Relaxed structures from a DFT study of AlF2 adsorbed on Al/Co-terminated CoAl(110)

They can include metastable forms and reference structures, such as a clean host or a free molecule. Learned potentials proposed many of the starting structures, and made any amorphous part.

A slab (Al33Co32F2), relaxed in rev-vdW-DF2 with the first 32 atoms held:
67
Lattice="9.8332 0 0 -3.2777 9.2708 0 0 0 22.5" pbc="T T F"
Al 0 0 6
Co 2.458 0 6
Al 4.917 0 6
Co 7.375 0 6
Co -0.819 2.318 6
Al 1.639 2.318 6
Co 4.097 2.318 6
Al 6.555 2.318 6
Al -1.639 4.635 6
Co 0.819 4.635 6
Al 3.278 4.635 6
Co 5.736 4.635 6
Co -2.458 6.953 6
Al 0 6.953 6
Co 2.458 6.953 6
Al 4.917 6.953 6
Co 0.819 1.159 8.007
Al 3.278 1.159 8.007
Co 5.736 1.159 8.007
Al 8.194 1.159 8.007
Al 0 3.477 8.007
Co 2.458 3.477 8.007
Al 4.917 3.477 8.007
Co 7.375 3.477 8.007
Co -0.819 5.794 8.007
Al 1.639 5.794 8.007
Co 4.097 5.794 8.007
Al 6.555 5.794 8.007
Al -1.639 8.112 8.007
Co 0.819 8.112 8.007
Al 3.278 8.112 8.007
Co 5.736 8.112 8.007
Al 4.914 -0.001 10.025
Co 7.367 0 9.997
Al 9.826 0.005 10.023
Co -0.822 2.325 9.997
Al 1.643 2.319 9.995
Co 4.102 2.312 10.001
Al 6.557 2.317 10.019
Al -1.639 4.638 10.025
Co 0.821 4.635 9.991
Al 3.286 4.63 10.015
Co 5.743 4.633 10.001
Al 4.917 6.949 9.995
Co -2.451 6.964 10.022
Al -0.001 6.954 10.014
Co 2.46 6.952 9.991
Co -0.828 9.261 10.022
Co 0.823 1.218 11.915
Co 5.742 1.16 11.947
Co 2.457 3.445 11.925
Co 7.375 3.469 11.947
Co 4.127 5.806 11.925
Co 5.681 8.089 11.915
Co -0.79 5.827 11.96
Co 0.799 8.074 11.96
Al 8.205 1.151 12.133
Al 4.911 3.481 12.141
Al 1.685 5.761 12.082
Al 3.291 1.129 12.153
Al -0.006 3.52 12.167
Al 6.588 5.792 12.153
Al 3.235 8.104 12.167
Al -1.739 8.183 12.289
Al -0.048 6.986 13.982
F -1.495 8.01 14.243
F 0.601 6.531 15.441

A slab (Al33Co32F2), relaxed in rev-vdW-DF2 with the first 32 atoms held:
67
Lattice="9.8332 0 0 -3.2777 9.2708 0 0 0 22.5" pbc="T T F"
Al 0 0 6
Co 2.458 0 6
Al 4.917 0 6
Co 7.375 0 6
Co -0.819 2.318 6
Al 1.639 2.318 6
Co 4.097 2.318 6
Al 6.555 2.318 6
Al -1.639 4.635 6
Co 0.819 4.635 6
Al 3.278 4.635 6
Co 5.736 4.635 6
Co -2.458 6.953 6
Al 0 6.953 6
Co 2.458 6.953 6
Al 4.917 6.953 6
Co 0.819 1.159 8.007
Al 3.278 1.159 8.007
Co 5.736 1.159 8.007
Al 8.194 1.159 8.007
Al 0 3.477 8.007
Co 2.458 3.477 8.007
Al 4.917 3.477 8.007
Co 7.375 3.477 8.007
Co -0.819 5.794 8.007
Al 1.639 5.794 8.007
Co 4.097 5.794 8.007
Al 6.555 5.794 8.007
Al -1.639 8.112 8.007
Co 0.819 8.112 8.007
Al 3.278 8.112 8.007
Co 5.736 8.112 8.007
Al -0.001 0.001 10.015
Co 7.382 0.011 10.022
Al 1.636 2.317 10.025
Co 4.089 2.318 9.997
Al 6.548 2.323 10.023
Co 9.005 2.308 10.022
Al -1.635 4.637 9.995
Co 0.824 4.63 10.001
Al 3.279 4.634 10.019
Co 5.733 4.643 9.998
Al 0.008 6.947 10.014
Co -2.457 6.952 9.992
Co 2.465 6.95 10.001
Al 4.916 6.956 10.025
Co -0.818 9.27 9.992
Al 1.639 9.267 9.995
Co 5.681 1.136 11.915
Co 2.464 3.478 11.947
Co 7.377 3.535 11.915
Co -0.821 5.763 11.925
Co 4.097 5.788 11.947
Co 0.849 8.123 11.925
Co 0.799 1.121 11.96
Co 5.765 8.145 11.96
Al 4.927 3.469 12.133
Al 1.633 5.798 12.141
Al -1.593 8.08 12.082
Al 3.235 1.15 12.167
Al 0.012 3.448 12.153
Al 6.549 5.837 12.166
Al 3.31 8.11 12.153
Al 8.094 1.229 12.288
Al 9.785 0.034 13.982
F 8.339 1.058 14.243
F -2.679 8.844 15.441

A slab (Al33Co32F2), relaxed in rev-vdW-DF2 with the first 32 atoms held:
67
Lattice="9.8332 0 0 -3.2777 9.2708 0 0 0 22.5" pbc="T T F"
Al 0 0 6
Co 2.458 0 6
Al 4.917 0 6
Co 7.375 0 6
Co -0.819 2.318 6
Al 1.639 2.318 6
Co 4.097 2.318 6
Al 6.555 2.318 6
Al -1.639 4.635 6
Co 0.819 4.635 6
Al 3.278 4.635 6
Co 5.736 4.635 6
Co -2.458 6.953 6
Al 0 6.953 6
Co 2.458 6.953 6
Al 4.917 6.953 6
Co 0.819 1.159 8.007
Al 3.278 1.159 8.007
Co 5.736 1.159 8.007
Al 8.194 1.159 8.007
Al 0 3.477 8.007
Co 2.458 3.477 8.007
Al 4.917 3.477 8.007
Co 7.375 3.477 8.007
Co -0.819 5.794 8.007
Al 1.639 5.794 8.007
Co 4.097 5.794 8.007
Al 6.555 5.794 8.007
Al -1.639 8.112 8.007
Co 0.819 8.112 8.007
Al 3.278 8.112 8.007
Co 5.736 8.112 8.007
Al 0.002 0.003 10.029
Co 2.461 0.001 9.999
Co 7.383 0 10.001
Co -0.819 2.321 9.999
Al 1.639 2.318 10.011
Co 4.097 2.314 9.999
Al 6.555 2.318 10.004
Co 0.816 4.634 10
Al 3.275 4.632 10.029
Co 5.728 4.636 10.001
Al 8.186 4.641 10.017
Co 2.461 6.946 10.001
Co -2.461 6.96 10.001
Al 0 6.953 10.004
Al 4.917 6.953 10.022
Al 1.648 9.265 10.017
Co 5.769 1.17 11.927
Co 7.342 3.465 11.927
Co -0.82 5.829 11.927
Co 4.097 5.794 11.95
Co 0.82 8.077 11.927
Co 5.736 8.112 11.949
Co 0.848 1.199 11.964
Co 2.429 3.435 11.965
Al 3.331 1.121 12.12
Al -0.053 3.514 12.122
Al 6.56 5.791 12.139
Al 3.273 8.115 12.139
Al 8.23 1.166 12.168
Al 4.881 3.469 12.168
Al 1.644 5.758 12.168
Al -1.644 8.148 12.168
Al 1.633 2.31 14.039
F 2.8 1.495 14.935
F 0.461 3.131 14.924

A slab (Al33Co32F2), relaxed in rev-vdW-DF2 with the first 32 atoms held:
67
Lattice="9.8332 0 0 -3.2777 9.2708 0 0 0 22.5" pbc="T T F"
Al 0 0 6
Co 2.458 0 6
Al 4.917 0 6
Co 7.375 0 6
Co -0.819 2.318 6
Al 1.639 2.318 6
Co 4.097 2.318 6
Al 6.555 2.318 6
Al -1.639 4.635 6
Co 0.819 4.635 6
Al 3.278 4.635 6
Co 5.736 4.635 6
Co -2.458 6.953 6
Al 0 6.953 6
Co 2.458 6.953 6
Al 4.917 6.953 6
Co 0.819 1.159 8.007
Al 3.278 1.159 8.007
Co 5.736 1.159 8.007
Al 8.194 1.159 8.007
Al 0 3.477 8.007
Co 2.458 3.477 8.007
Al 4.917 3.477 8.007
Co 7.375 3.477 8.007
Co -0.819 5.794 8.007
Al 1.639 5.794 8.007
Co 4.097 5.794 8.007
Al 6.555 5.794 8.007
Al -1.639 8.112 8.007
Co 0.819 8.112 8.007
Al 3.278 8.112 8.007
Co 5.736 8.112 8.007
Al 4.916 0.003 10.025
Co 7.376 -0.001 9.992
Co -0.818 2.317 9.991
Al 1.639 2.313 9.995
Co 4.104 2.329 10.022
Al 6.554 2.319 10.014
Co 0.811 4.636 9.997
Al 3.27 4.641 10.023
Co 5.727 4.625 10.023
Al 8.192 4.635 10.025
Co -2.454 6.948 10.001
Al 0.001 6.952 10.019
Co 2.455 6.961 9.998
Al 4.92 6.955 9.996
Al -3.269 9.265 10.014
Co -0.813 9.268 10.001
Co 0.848 1.171 11.925
Co 2.403 3.454 11.914
Co -0.814 5.797 11.947
Co 4.1 5.853 11.915
Co 0.819 8.106 11.947
Co 5.734 8.081 11.925
Co 5.764 1.192 11.96
Co 7.353 3.438 11.96
Al 8.24 1.127 12.082
Al 1.649 5.787 12.133
Al -1.645 8.117 12.141
Al 3.309 1.157 12.153
Al -0.043 3.469 12.167
Al 6.568 5.765 12.153
Al 3.271 8.155 12.167
Al 4.816 3.547 12.289
Al 6.502 2.344 13.982
F 5.061 3.376 14.243
F 7.152 1.889 15.44

A slab (Al33Co32F2), relaxed in rev-vdW-DF2 with the first 32 atoms held:
67
Lattice="9.8332 0 0 -3.2777 9.2708 0 0 0 22.5" pbc="T T F"
Al 0 0 6
Co 2.458 0 6
Al 4.917 0 6
Co 7.375 0 6
Co -0.819 2.318 6
Al 1.639 2.318 6
Co 4.097 2.318 6
Al 6.555 2.318 6
Al -1.639 4.635 6
Co 0.819 4.635 6
Al 3.278 4.635 6
Co 5.736 4.635 6
Co -2.458 6.953 6
Al 0 6.953 6
Co 2.458 6.953 6
Al 4.917 6.953 6
Co 0.819 1.159 8.007
Al 3.278 1.159 8.007
Co 5.736 1.159 8.007
Al 8.194 1.159 8.007
Al 0 3.477 8.007
Co 2.458 3.477 8.007
Al 4.917 3.477 8.007
Co 7.375 3.477 8.007
Co -0.819 5.794 8.007
Al 1.639 5.794 8.007
Co 4.097 5.794 8.007
Al 6.555 5.794 8.007
Al -1.639 8.112 8.007
Co 0.819 8.112 8.007
Al 3.278 8.112 8.007
Co 5.736 8.112 8.007
Al 4.919 0.003 10.045
Co 7.367 0.004 10.007
Co -0.822 2.325 9.993
Al 1.639 2.317 10.008
Co 4.103 2.312 10.007
Al 6.549 2.309 10.025
Al -1.636 4.64 10.027
Co 0.818 4.635 10
Al 3.272 4.641 10.017
Co 5.744 4.635 9.993
Al -0.001 6.951 10.014
Co 2.452 6.958 9.993
Al 4.916 6.953 10.008
Co 7.374 6.951 10
Al -3.271 9.267 10.017
Co -0.813 9.267 9.993
Co 0.845 1.167 11.928
Co 2.441 3.461 11.936
Co -0.811 5.807 11.945
Co 4.096 5.822 11.927
Co 0.802 8.087 11.946
Co 5.727 8.091 11.936
Co 5.749 1.178 12.024
Co 7.352 3.445 11.973
Al 3.274 1.149 12.125
Al 8.256 1.15 12.073
Al 4.887 3.533 12.073
Al 1.647 5.779 12.144
Al -1.656 8.115 12.144
Al 3.269 8.106 12.125
Al -0.025 3.473 12.156
Al 6.56 5.77 12.156
Al 6.913 2.825 14.132
F 5.922 1.436 14.366
F 7.392 3.489 15.577
